Relaxed structures from a DFT study of the gas-phase ligand exchange Cu(Me-amd) + AlCl3 → CuCl + Al(Me-amd)Cl2; Me-amd: N,N'-dimethylacetamidinate

They can include metastable forms and fragments. Learned potentials proposed many of the starting structures.

A free molecule (4 C, 1 Cu, 9 H and 2 N atoms, singlet), relaxed in ωB97X-D3(BJ):
16
pbc="F F F"
Cu 1.973 0.429 1.689
C -0.643 -1.666 1.698
H -0.324 -2.07 2.67
H -0.69 -2.52 0.995
H -1.674 -1.286 1.832
N 0.292 -0.643 1.289
C 0.166 0.029 0.15
C -0.956 -0.195 -0.837
H -1.522 0.738 -0.98
H -1.65 -0.98 -0.514
H -0.541 -0.474 -1.818
N 1.11 0.939 -0.077
C 1.105 1.747 -1.273
H 1.969 2.426 -1.253
H 1.185 1.148 -2.202
H 0.199 2.377 -1.368

A free molecule (1 Al, 4 C, 2 Cl, 9 H and 2 N atoms, singlet), relaxed in ωB97X-D3(BJ):
18
pbc="F F F"
Al 1.672 1.074 0.47
C 1.204 -1.185 -1.749
H 0.59 -0.959 -2.638
H 2.259 -1.109 -2.046
H 1.015 -2.232 -1.455
N 0.955 -0.263 -0.667
C -0.223 -0.132 -0.056
C -1.434 -0.934 -0.418
H -2.311 -0.646 0.175
H -1.662 -0.801 -1.486
H -1.228 -2.003 -0.255
N -0.156 0.79 0.899
C -1.253 1.178 1.758
H -1.623 0.336 2.367
H -0.9 1.955 2.449
H -2.099 1.599 1.188
Cl 3.066 0.415 1.907
Cl 2.127 2.919 -0.441

An intermediate (1 Al, 4 C, 3 Cl, 1 Cu, 9 H and 2 N atoms, singlet), relaxed in ωB97X-D3(BJ):
20
pbc="F F F"
Cu 1.213 0.198 2.22
C -1.566 -0.876 1.966
H -1.378 -0.951 3.045
H -1.757 -1.897 1.592
H -2.484 -0.279 1.828
N -0.409 -0.266 1.323
C -0.426 -0.008 0.039
C -1.692 -0.221 -0.758
H -2.424 0.572 -0.534
H -2.151 -1.18 -0.482
H -1.507 -0.229 -1.837
N 0.69 0.454 -0.579
C 0.534 1.128 -1.875
H 1.437 1.714 -2.081
H 0.409 0.42 -2.712
H -0.319 1.824 -1.866
Al 2.438 -0.002 -0.059
Cl 2.474 -2.013 0.651
Cl 3.797 0.419 -1.616
Cl 3.121 1.193 1.734
